Relaxed structures from a DFT study of HF adsorbed on Mo(110) precovered with 7.1 F per nm²

They can include metastable forms and reference structures, such as a clean host or a free molecule. Learned potentials proposed many of the starting structures, and made any amorphous part.

A slab (F9HMo64), relaxed in rev-vdW-DF2 with the first 32 atoms held:
74
Lattice="10.9074 0 0 -3.6358 10.2836 0 0 0 22.5" pbc="T T F"
Mo 0 0 6
Mo 2.727 0 6
Mo 5.454 0 6
Mo 8.181 0 6
Mo -0.909 2.571 6
Mo 1.818 2.571 6
Mo 4.545 2.571 6
Mo 7.272 2.571 6
Mo -1.818 5.142 6
Mo 0.909 5.142 6
Mo 3.636 5.142 6
Mo 6.363 5.142 6
Mo -2.727 7.713 6
Mo 0 7.713 6
Mo 2.727 7.713 6
Mo 5.454 7.713 6
Mo 0.909 1.285 8.226
Mo 3.636 1.285 8.226
Mo 6.363 1.285 8.226
Mo 9.089 1.285 8.226
Mo 0 3.856 8.226
Mo 2.727 3.856 8.226
Mo 5.454 3.856 8.226
Mo 8.181 3.856 8.226
Mo -0.909 6.427 8.226
Mo 1.818 6.427 8.226
Mo 4.545 6.427 8.226
Mo 7.272 6.427 8.226
Mo -1.818 8.998 8.226
Mo 0.909 8.998 8.226
Mo 3.636 8.998 8.226
Mo 6.363 8.998 8.226
Mo 2.724 0.006 10.467
Mo 1.82 2.566 10.468
Mo 4.547 2.575 10.47
Mo 7.277 2.572 10.463
Mo 9.994 2.576 10.46
Mo -1.812 5.144 10.463
Mo 0.906 5.143 10.47
Mo 3.641 5.135 10.471
Mo 6.363 5.144 10.468
Mo 0.004 7.713 10.468
Mo 2.723 7.711 10.47
Mo 5.456 7.71 10.477
Mo 8.17 7.726 10.475
Mo 1.825 10.281 10.466
Mo 4.541 10.281 10.469
Mo 7.269 10.277 10.475
Mo 9.125 1.168 12.595
Mo 0.739 1.265 12.648
Mo 3.811 1.307 12.647
Mo 0.043 3.691 12.648
Mo 4.375 6.389 12.648
Mo 7.442 6.438 12.638
Mo -0.946 6.593 12.648
Mo 3.666 8.825 12.641
Mo -1.649 9.017 12.647
Mo 6.335 1.444 12.651
Mo 2.554 3.835 12.656
Mo 5.633 3.868 12.651
Mo 8.151 4.023 12.654
Mo 1.859 6.252 12.654
Mo 6.18 8.966 12.697
Mo 0.86 9.172 12.652
F 3.173 2.559 14.225
F -1.357 3.869 14.228
F 4.992 5.122 14.223
F 0.455 6.434 14.221
F 6.827 7.653 14.224
F 2.254 8.986 14.221
F -2.32 10.261 14.219
F 7.744 1.275 14.292
F 5.041 9.409 15.241
H 4.611 10.262 15.152

A slab (F9HMo64), relaxed in rev-vdW-DF2 with the first 32 atoms held:
74
Lattice="10.9074 0 0 -3.6358 10.2836 0 0 0 22.5" pbc="T T F"
Mo 0 0 6
Mo 2.727 0 6
Mo 5.454 0 6
Mo 8.181 0 6
Mo -0.909 2.571 6
Mo 1.818 2.571 6
Mo 4.545 2.571 6
Mo 7.272 2.571 6
Mo -1.818 5.142 6
Mo 0.909 5.142 6
Mo 3.636 5.142 6
Mo 6.363 5.142 6
Mo -2.727 7.713 6
Mo 0 7.713 6
Mo 2.727 7.713 6
Mo 5.454 7.713 6
Mo 0.909 1.285 8.226
Mo 3.636 1.285 8.226
Mo 6.363 1.285 8.226
Mo 9.089 1.285 8.226
Mo 0 3.856 8.226
Mo 2.727 3.856 8.226
Mo 5.454 3.856 8.226
Mo 8.181 3.856 8.226
Mo -0.909 6.427 8.226
Mo 1.818 6.427 8.226
Mo 4.545 6.427 8.226
Mo 7.272 6.427 8.226
Mo -1.818 8.998 8.226
Mo 0.909 8.998 8.226
Mo 3.636 8.998 8.226
Mo 6.363 8.998 8.226
Mo 1.826 2.58 10.445
Mo 9.993 2.567 10.441
Mo 0.013 7.716 10.432
Mo 5.446 0.005 10.465
Mo 4.546 2.564 10.462
Mo 7.262 2.576 10.464
Mo 0.911 5.142 10.481
Mo 3.631 5.147 10.478
Mo 6.369 5.127 10.462
Mo 9.086 5.139 10.487
Mo 2.727 7.719 10.482
Mo 5.464 7.701 10.507
Mo 8.18 7.698 10.494
Mo -3.626 10.27 10.464
Mo -0.896 10.275 10.451
Mo 4.563 10.268 10.467
Mo -1.797 8.876 12.543
Mo 0.922 1.195 12.569
Mo 3.44 1.268 12.648
Mo 9.035 1.39 12.598
Mo -0.011 3.883 12.622
Mo 8.354 3.864 12.645
Mo 3.597 9.144 12.62
Mo 6.532 1.291 12.657
Mo 2.763 3.679 12.666
Mo 5.298 3.85 12.652
Mo 4.616 6.24 12.678
Mo -0.752 6.41 12.659
Mo 7.141 6.387 12.704
Mo 1.769 6.608 12.658
Mo 6.359 8.937 12.7
Mo 1.004 9.009 12.676
F 10.322 0.572 14.075
F 4.104 0.051 14.247
F 5.933 2.588 14.222
F 1.383 3.967 14.235
F 3.153 6.356 14.213
F 7.698 8.102 14.153
F 4.857 8.679 14.221
F 7.776 5.092 14.393
H -1.975 5.776 14.908
F -1.14 6.324 14.896

A slab (F9HMo64), relaxed in rev-vdW-DF2 with the first 32 atoms held:
74
Lattice="10.9074 0 0 -3.6358 10.2836 0 0 0 22.5" pbc="T T F"
Mo 0 0 6
Mo 2.727 0 6
Mo 5.454 0 6
Mo 8.181 0 6
Mo -0.909 2.571 6
Mo 1.818 2.571 6
Mo 4.545 2.571 6
Mo 7.272 2.571 6
Mo -1.818 5.142 6
Mo 0.909 5.142 6
Mo 3.636 5.142 6
Mo 6.363 5.142 6
Mo -2.727 7.713 6
Mo 0 7.713 6
Mo 2.727 7.713 6
Mo 5.454 7.713 6
Mo 0.909 1.285 8.226
Mo 3.636 1.285 8.226
Mo 6.363 1.285 8.226
Mo 9.089 1.285 8.226
Mo 0 3.856 8.226
Mo 2.727 3.856 8.226
Mo 5.454 3.856 8.226
Mo 8.181 3.856 8.226
Mo -0.909 6.427 8.226
Mo 1.818 6.427 8.226
Mo 4.545 6.427 8.226
Mo 7.272 6.427 8.226
Mo -1.818 8.998 8.226
Mo 0.909 8.998 8.226
Mo 3.636 8.998 8.226
Mo 6.363 8.998 8.226
Mo 2.724 0.006 10.467
Mo 1.819 2.566 10.467
Mo 4.547 2.575 10.47
Mo 7.276 2.572 10.461
Mo 9.995 2.577 10.457
Mo -1.812 5.144 10.461
Mo 0.907 5.144 10.469
Mo 3.641 5.135 10.471
Mo 6.363 5.144 10.468
Mo 0.004 7.714 10.468
Mo 2.723 7.711 10.469
Mo 5.458 7.709 10.479
Mo 8.166 7.728 10.478
Mo 1.822 10.282 10.466
Mo 4.543 10.279 10.469
Mo 7.268 10.276 10.478
Mo 9.12 1.184 12.58
Mo 0.738 1.264 12.646
Mo 3.807 1.306 12.646
Mo 0.043 3.693 12.645
Mo 7.441 6.435 12.633
Mo -0.945 6.593 12.648
Mo 3.665 8.826 12.626
Mo -1.654 9.015 12.643
Mo 6.335 1.443 12.654
Mo 2.554 3.834 12.657
Mo 5.633 3.865 12.65
Mo 8.153 4.022 12.656
Mo 1.86 6.253 12.652
Mo 4.374 6.384 12.65
Mo 6.17 8.959 12.733
Mo 0.86 9.175 12.658
F 3.161 2.55 14.226
F -1.353 3.878 14.228
F 4.984 5.111 14.224
F 0.461 6.45 14.221
F 6.81 7.607 14.234
F 2.277 9.009 14.22
F -2.358 10.239 14.216
F 7.748 1.267 14.295
H 8.382 0.033 15.102
F 5.271 9.513 15.183

A slab (F9HMo64), relaxed in rev-vdW-DF2 with the first 32 atoms held:
74
Lattice="10.9074 0 0 -3.6358 10.2836 0 0 0 22.5" pbc="T T F"
Mo 0 0 6
Mo 2.727 0 6
Mo 5.454 0 6
Mo 8.181 0 6
Mo -0.909 2.571 6
Mo 1.818 2.571 6
Mo 4.545 2.571 6
Mo 7.272 2.571 6
Mo -1.818 5.142 6
Mo 0.909 5.142 6
Mo 3.636 5.142 6
Mo 6.363 5.142 6
Mo -2.727 7.713 6
Mo 0 7.713 6
Mo 2.727 7.713 6
Mo 5.454 7.713 6
Mo 0.909 1.285 8.226
Mo 3.636 1.285 8.226
Mo 6.363 1.285 8.226
Mo 9.089 1.285 8.226
Mo 0 3.856 8.226
Mo 2.727 3.856 8.226
Mo 5.454 3.856 8.226
Mo 8.181 3.856 8.226
Mo -0.909 6.427 8.226
Mo 1.818 6.427 8.226
Mo 4.545 6.427 8.226
Mo 7.272 6.427 8.226
Mo -1.818 8.998 8.226
Mo 0.909 8.998 8.226
Mo 3.636 8.998 8.226
Mo 6.363 8.998 8.226
Mo 0.002 0.003 10.456
Mo 2.726 0.009 10.466
Mo 1.821 2.571 10.47
Mo 4.542 2.571 10.471
Mo 7.276 2.564 10.453
Mo 9.995 2.577 10.453
Mo 0.902 5.148 10.473
Mo 3.637 5.133 10.466
Mo 6.361 5.138 10.457
Mo 9.082 5.157 10.474
Mo -0.005 7.719 10.48
Mo 2.732 7.706 10.481
Mo 5.466 7.695 10.465
Mo 8.168 7.73 10.466
Mo 1.825 10.277 10.473
Mo 4.552 10.268 10.474
Mo 9.12 1.17 12.616
Mo 0.735 1.294 12.641
Mo 5.629 3.847 12.642
Mo 8.151 3.97 12.617
Mo 4.41 6.397 12.643
Mo -0.957 6.614 12.647
Mo 3.684 8.811 12.647
Mo -1.682 9.027 12.643
Mo 3.813 1.293 12.66
Mo 6.327 1.435 12.65
Mo 0.037 3.705 12.651
Mo 2.551 3.847 12.66
Mo 1.855 6.262 12.653
Mo 7.39 6.422 12.675
Mo 6.245 9.002 12.675
Mo 0.872 9.162 12.653
F 1.475 0.11 14.204
F 7.718 1.17 14.213
F 3.182 2.571 14.218
F -1.357 3.962 14.214
F 4.889 5.031 14.205
F 0.451 6.45 14.217
F 2.273 8.967 14.216
F 7.15 6.624 14.771
F 6.483 8.799 14.773
H 6.816 7.714 14.928

A slab (F8Mo64), relaxed in rev-vdW-DF2 with the first 32 atoms held:
72
Lattice="10.9074 0 0 -3.6358 10.2836 0 0 0 22.5" pbc="T T F"
Mo 0 0 6
Mo 2.727 0 6
Mo 5.454 0 6
Mo 8.181 0 6
Mo -0.909 2.571 6
Mo 1.818 2.571 6
Mo 4.545 2.571 6
Mo 7.272 2.571 6
Mo -1.818 5.142 6
Mo 0.909 5.142 6
Mo 3.636 5.142 6
Mo 6.363 5.142 6
Mo -2.727 7.713 6
Mo 0 7.713 6
Mo 2.727 7.713 6
Mo 5.454 7.713 6
Mo 0.909 1.285 8.226
Mo 3.636 1.285 8.226
Mo 6.363 1.285 8.226
Mo 9.089 1.285 8.226
Mo 0 3.856 8.226
Mo 2.727 3.856 8.226
Mo 5.454 3.856 8.226
Mo 8.181 3.856 8.226
Mo -0.909 6.427 8.226
Mo 1.818 6.427 8.226
Mo 4.545 6.427 8.226
Mo 7.272 6.427 8.226
Mo -1.818 8.998 8.226
Mo 0.909 8.998 8.226
Mo 3.636 8.998 8.226
Mo 6.363 8.998 8.226
Mo 1.826 2.581 10.447
Mo 9.997 2.566 10.44
Mo 0.006 7.712 10.441
Mo 5.446 0.003 10.466
Mo 4.548 2.566 10.464
Mo 7.263 2.576 10.467
Mo 0.922 5.135 10.471
Mo 6.373 5.129 10.469
Mo 9.082 5.134 10.471
Mo 3.628 5.151 10.477
Mo 2.725 7.72 10.484
Mo 5.459 7.704 10.505
Mo 8.165 7.709 10.487
Mo -3.629 10.273 10.472
Mo -0.898 10.272 10.453
Mo 4.566 10.268 10.468
Mo 0.928 1.197 12.568
Mo 3.445 1.26 12.645
Mo 9.036 1.398 12.601
Mo -0.002 3.911 12.635
Mo -0.769 6.417 12.562
Mo -1.81 8.869 12.567
Mo 3.593 9.147 12.625
Mo 6.53 1.293 12.651
Mo 2.774 3.681 12.663
Mo 5.295 3.857 12.651
Mo 8.384 3.876 12.655
Mo 4.617 6.254 12.671
Mo 7.145 6.406 12.719
Mo 1.775 6.601 12.675
Mo 6.352 8.925 12.715
Mo 0.997 8.995 12.68
F 10.335 0.592 14.074
F 4.112 0.052 14.245
F 5.936 2.59 14.213
F 1.407 3.943 14.24
F 3.163 6.372 14.223
F 7.714 8.139 14.178
F 4.856 8.735 14.238
F 7.803 5.118 14.26
